Hexagonal CsAcO2 from first principles

CsAcO2 was built from CsAcS2 (P63/mmc; itself a constructed crystal) by replacing S by O.

Our DFT code relaxed the cell in r2SCAN, with our DFT code's soft PAW datasets, plane waves to 590 eV, Gaussian smearing of 0.02 eV. That geometry also served for the hybrid HSE06 (our DFT code). A copy was also relaxed with PBEsol (VASP) and the machine-learned potential SevenNet-l3i5+D3(BJ).

Computing times, on virtual CPUs of a shared AMD EPYC server
Method | k-points | One run
r2SCAN (our DFT code) | 7×7×2 | 36 s on 1 CPU
PBEsol (VASP) | 7×7×2 | not given
r2SCAN (our DFT code, second run) | 7×7×2 | 21 s on 1 CPU
MVS (VASP) | 7×7×2 | not given
HSE06 (our DFT code) | 4×4×1 | 35 s on 1 CPU
DD-r2SCANH (VASP) | 4×4×1 | not given
SevenNet-l3i5+D3(BJ) | n/a | under 1 s on 1 CPU
One run is the wall time to compute the 8-atom cell from scratch, at fixed geometry with those k-points, plus any analysis of its bands, orbitals and charges, which differs between methods. One run of DD-r2SCANH (VASP) leaves out the run for its permittivity.

Spin-orbit coupling is left out of the properties listed below, though the crystal holds Ac.

The crystal is hexagonal (P63/mmc). Its primitive cell in extended XYZ format, in Å:
8
Lattice="3.8995 0 0 -1.9498 3.3771 0 0 0 13.8645" pbc="T T T"
O 0 2.251 8.15
O 1.95 1.126 5.715
O 1.95 1.126 1.217
O 0 2.251 12.647
Cs 0 2.251 3.466
Cs 1.95 1.126 10.398
Ac 0 0 0
Ac 0 0 6.932

Cs has 6 O at 3.18 Å; Ac has 6 O at 2.56 Å.

At 0 K, r2SCAN finds no imaginary vibration at the zone centre.

Property | r2SCAN | HSE06 | PBEsol | SevenNet-l3i5+D3(BJ)
Band gap (eV) | 3.29 | 4.18 | 2.77 | n/a
Formation energy (eV/atom) | −2.737 | n/a | −2.599 | −2.493
Volume per atom (Å³) | 22.82 | n/a | 22.15 | 22.13
Mean static permittivity | 18.0 | n/a | 18.4 | n/a
Bulk modulus (GPa) | n/a | n/a | 63 | 58
Harmonic-mean electron mass (m_e) | 0.573 | n/a | 0.551 | n/a
Mean electronic permittivity | 3.70 | n/a | 4.09 | n/a
Shear modulus (GPa) | n/a | n/a | 26 | 25
Debye temperature from elasticity (K) | n/a | n/a | 223 | 220

In r2SCAN the gap is direct; the valence edge is mainly O p; the conduction edge is mainly Ac d, Cs d and Cs s. The hybrid DD-r2SCANH in the program VASP disagrees on the band gap, giving 5.31 eV.